Relaxed surfaces of BaAg3Sb2 (C2/m)

Miller indices refer to the conventional cell with roughly a = 17.8 Å, b = 4.7 Å, c = 8.5 Å, beta = 115.0°. A slab's termination, or an adsorbate's site, needn't be the most stable one. Unless it was free, the lattice is the bulk crystal's, which may come from another functional.

A (11-1) slab (18 Ag, 6 Ba and 12 Sb atoms), relaxed in r2SCAN+rVV10:
36
Lattice="9.059 0 0 -4.4786 8.3474 0 0 0 27.4776" pbc="T T F"
Ba 6.699 0.829 8.102
Ag 3.215 3.013 8.488
Sb 0.702 2.202 8.648
Ag -0.997 4.38 9.059
Ag 3.438 5.763 9.389
Sb 5.49 3.694 9.61
Sb 0.467 6.708 9.569
Sb -4.139 8.016 10.015
Ag 1.465 4.212 10.5
Ag -2.147 6.202 10.858
Ba 3.412 1.149 11.375
Ag 2.515 7.459 11.53
Ag 4.559 4.841 12.008
Ba -1.102 2.616 12.053
Ag 0.136 6.228 12.56
Ag -3.979 7.682 12.877
Sb 2.097 4.201 13.151
Sb -2.327 5.463 13.706
Sb 5.905 0.339 13.772
Sb 1.481 1.602 14.326
Ag 3.078 6.468 14.6
Ag -1.036 7.921 14.918
Ba 4.68 3.186 15.425
Ag 8.078 0.962 15.47
Ag -3.416 6.691 15.948
Ba 0.165 4.653 16.103
Ag 1.246 7.948 16.62
Ag 2.113 1.591 16.978
Sb 3.238 6.134 17.463
Sb 7.147 2.108 17.867
Sb -1.368 7.442 17.908
Ag 0.14 0.04 18.089
Ag 4.575 1.422 18.418
Sb 2.876 3.601 18.83
Ag 0.363 2.79 18.989
Ba 5.937 4.973 19.376

A (11-1) slab (30 Ag, 10 Ba and 20 Sb atoms), relaxed in r2SCAN+rVV10:
60
Lattice="9.059 0 0 -4.4786 8.3474 0 0 0 35.5879" pbc="T T F"
Ba 6.688 0.801 8.122
Sb 0.714 2.17 8.536
Ag 3.237 2.988 8.47
Ag -0.999 4.329 9.047
Ag 3.473 5.746 9.428
Sb 5.493 3.668 9.647
Sb 0.464 6.678 9.61
Sb -4.108 8.027 9.984
Ag 1.463 4.156 10.417
Ag -2.131 6.162 10.865
Ba 3.437 1.14 11.37
Ag 2.532 7.462 11.515
Ag 4.565 4.865 12.045
Ba -1.088 2.622 12.058
Ag 0.149 6.229 12.59
Ag -3.878 7.713 12.788
Sb 2.071 4.136 13.079
Sb 5.965 0.357 13.783
Sb -2.346 5.476 13.76
Sb 1.507 1.542 14.343
Ag 3.158 6.449 14.33
Ag -0.954 7.894 14.822
Ba 4.612 3.124 15.465
Ag 8.158 0.844 15.573
Ag -3.367 6.886 16.004
Ba 0.184 4.609 16.058
Ag 1.258 8.167 16.731
Ag 1.757 1.281 17.104
Sb 3.248 6.14 17.125
Sb 7.151 2.324 17.776
Sb -1.188 7.347 17.811
Ag 8.685 0.042 18.484
Sb 2.715 3.531 18.463
Ag 4.705 1.504 18.857
Ba 5.779 5.061 19.53
Ag 0.271 2.784 19.584
Ag 2.284 0.479 20.015
Ba 1.351 6.547 20.123
Ag 6.917 1.777 20.765
Sb 4.456 8.129 21.245
Ag 2.805 3.221 21.257
Sb 4.476 0.966 21.805
Sb -0.75 4.195 21.828
Sb 3.892 5.534 22.508
Ag 0.782 1.958 22.8
Ag 5.814 3.441 22.997
Ag 1.398 4.805 23.543
Ba -2.008 7.049 23.53
Ag 3.431 2.209 24.073
Ba 7.005 0.183 24.218
Ag -0.965 3.509 24.723
Ag 4.5 5.514 25.171
Sb 1.012 1.644 25.604
Sb 0.47 6.003 25.941
Sb 5.499 2.993 25.978
Ag 2.49 3.924 26.16
Ag -2.096 5.342 26.541
Ag 2.726 6.683 27.117
Sb -3.81 7.5 27.052
Ba 3.753 0.522 27.466

A (51-3) slab (30 Ag, 10 Ba and 20 Sb atoms), relaxed in r2SCAN+rVV10:
60
Lattice="9.4729 0 0 2.0019 14.4119 0 0 0 27.0986" pbc="T T F"
Ba 1.952 0.968 8.133
Sb 3.189 12.029 8.598
Sb 3.681 3.971 8.752
Sb 8.012 2.208 8.913
Sb 7.693 10.384 9.033
Ag 5.828 12.556 9.139
Ag 4.854 9.813 9.236
Ag 4.389 6.621 9.35
Ag 6.344 4.402 9.421
Ag 5.285 1.735 9.528
Ag 6.969 7.887 9.545
Ba 9.595 13.133 9.954
Ba 10.049 5.013 10.056
Sb 2.496 7.857 10.952
Ag 2.816 10.655 11.027
Sb 0.315 1.461 11.073
Ag 3.018 2.538 11.149
Ag 3.76 13.37 11.082
Ag 6.493 11.222 11.449
Sb 6.514 14.244 11.405
Sb 6.715 6.071 11.558
Ag 3.903 5.168 11.692
Ag 5.118 8.432 11.713
Ba 8.945 8.987 12.274
Ba 6.616 2.631 12.561
Sb 10.873 11.904 13.088
Ag 0.907 3.026 13.266
Sb 8.87 5.399 13.319
Ag 3.079 0.953 13.538
Ag 2.058 6.448 13.479
Ag 9.303 0.261 13.561
Ag 2.853 9.178 13.62
Sb 5.514 10.227 13.78
Ag 4.004 12.6 13.833
Sb 3.511 3.722 14.01
Ba 7.768 12.995 14.538
Ba 5.439 6.639 14.825
Ag 9.266 7.195 15.386
Ag 10.481 10.459 15.407
Sb 7.669 9.556 15.541
Ag 7.891 4.404 15.65
Sb 7.87 1.383 15.693
Ag 1.893 13.088 15.95
Ag 1.151 2.256 16.017
Sb 4.596 14.166 16.026
Ag 2.095 4.971 16.072
Sb 2.415 7.769 16.147
Ba 4.335 10.614 17.043
Ba 4.789 2.493 17.145
Ag 7.415 7.739 17.553
Ag 9.099 13.891 17.571
Ag 9.995 9.006 17.749
Ag 8.04 11.224 17.678
Ag 9.53 5.814 17.862
Ag 8.556 3.07 17.959
Sb 6.691 5.242 18.065
Sb 6.372 13.418 18.186
Sb 10.703 11.656 18.347
Sb 1.722 3.598 18.501
Ba 0.958 0.247 18.966

A (51-3) slab (48 Ag, 16 Ba and 32 Sb atoms), relaxed in r2SCAN+rVV10:
96
Lattice="9.4729 0 0 2.0019 14.4119 0 0 0 33.837" pbc="T T F"
Ba 1.895 1.015 8.069
Sb 3.666 3.966 8.735
Sb 3.234 12.07 8.653
Sb 8.022 2.183 8.869
Sb 7.698 10.445 9.097
Ag 5.876 12.646 9.16
Ag 6.342 4.366 9.337
Ag 4.393 6.638 9.315
Ag 4.873 9.857 9.325
Ag 5.284 1.708 9.508
Ag 6.973 7.933 9.529
Ba 9.651 13.137 10.049
Ba 10.044 5.053 10.061
Sb 2.469 7.986 10.82
Ag 3.823 13.548 11.028
Sb 0.302 1.538 11.092
Ag 3.024 2.504 11.122
Ag 2.914 10.798 11.156
Sb 6.77 6.041 11.466
Ag 6.484 11.33 11.497
Sb 6.598 14.278 11.492
Ag 4.003 5.105 11.585
Ag 5.082 8.292 11.71
Ba 8.919 8.982 12.336
Ba 6.659 2.643 12.512
Ag 0.914 3.234 13.191
Ag 2.104 6.445 13.227
Sb 10.852 11.839 13.235
Ag 9.429 0.197 13.535
Ag 2.983 0.957 13.532
Sb 8.84 5.519 13.452
Ag 2.879 9.195 13.575
Ag 4.118 12.48 13.627
Sb 5.604 10.095 13.746
Sb 3.565 3.746 13.941
Ba 7.788 12.891 14.63
Ba 5.508 6.594 14.774
Ag 10.404 10.286 15.515
Sb 7.784 1.323 15.561
Ag 1.073 2.034 15.739
Ag 9.123 7.129 15.69
Sb 7.648 9.476 15.697
Ag 8.278 4.123 15.826
Ag 1.801 4.97 15.789
Sb 4.441 14.004 15.934
Sb 2.405 7.743 15.984
Ag 11.18 13.084 15.971
Ba 4.678 2.353 16.91
Ba 4.283 10.582 16.927
Sb 6.556 5.191 17.853
Sb 6.522 13.342 17.903
Ag 9.255 14.263 17.866
Ag 7.16 7.965 18.048
Ag 10.155 8.812 18.011
Sb 1.312 3.459 18.14
Ag 9.311 5.806 18.147
Ag 7.888 10.9 18.098
Ag 8.029 2.649 18.322
Sb 10.65 11.611 18.276
Ba 3.452 6.341 19.063
Ba 1.173 0.043 19.207
Sb 5.395 9.188 19.896
Sb 3.357 2.84 20.091
Ag 4.843 0.455 20.21
Ag 6.082 3.739 20.262
Ag 5.978 11.978 20.305
Ag 9.004 12.738 20.302
Sb 9.593 7.415 20.385
Sb 7.582 1.095 20.602
Ag 6.857 6.49 20.61
Ag 8.047 9.701 20.646
Ba 2.302 10.291 21.325
Ba 9.515 3.953 21.501
Ag 3.879 4.642 22.127
Ag 2.477 1.604 22.34
Ag 4.957 7.83 22.252
Sb 4.365 13.069 22.345
Sb 2.191 6.894 22.371
Ag 6.047 2.137 22.681
Ag 5.937 10.43 22.715
Sb 8.658 11.396 22.745
Ag 7.139 13.798 22.809
Sb 6.492 4.948 23.017
Ba 8.389 7.882 23.776
Ba 10.785 14.209 23.788
Ag 1.987 5.001 24.308
Ag 3.677 11.227 24.329
Ag 4.088 3.077 24.512
Ag 4.568 6.297 24.522
Ag 2.619 8.568 24.5
Ag 3.085 0.288 24.677
Sb 1.263 2.49 24.74
Sb 10.412 10.751 24.968
Sb 5.294 8.969 25.102
Sb 5.727 0.865 25.184
Ba 7.066 11.919 25.768

A (110) slab (18 Ag, 6 Ba and 12 Sb atoms), relaxed in r2SCAN+rVV10:
36
Lattice="8.3097 0 0 -3.6932 8.2719 0 0 0 28.8165" pbc="T T F"
Ag 3.264 0.529 8.354
Ba -0.478 2.178 8.401
Sb 4.407 2.92 8.575
Sb 3.023 7.3 9.389
Ag 2.392 4.598 9.474
Ag -0.024 6.293 9.79
Sb -2.371 7.815 9.922
Ag 5 0.863 10.585
Ag 2.439 2.096 10.889
Sb 0.301 3.946 11.264
Ba 5.165 4.701 11.518
Ag 1.878 6.483 11.894
Ag -0.775 7.623 12.339
Ba 7.854 0.846 12.777
Sb 4.403 1.614 13.199
Ag 2.24 3.347 13.515
Ag -0.084 5.007 13.881
Sb 3.175 5.956 14.271
Sb -2.251 6.669 14.546
Ag 1.008 7.619 14.936
Ag 2.377 1.006 15.302
Sb 0.213 2.739 15.617
Ba 5.072 3.508 16.04
Ag 1.699 5.003 16.478
Ag -0.955 6.142 16.923
Ba 4.068 7.925 17.298
Sb 4.315 0.408 17.552
Ag 2.177 2.258 17.928
Ag -0.384 3.491 18.231
Sb 3.295 4.811 18.895
Ag 0.947 6.333 19.027
Ag -1.469 8.028 19.342
Sb -2.1 5.325 19.427
Sb 0.21 1.434 20.242
Ba 5.095 2.176 20.416
Ag 1.353 3.825 20.463
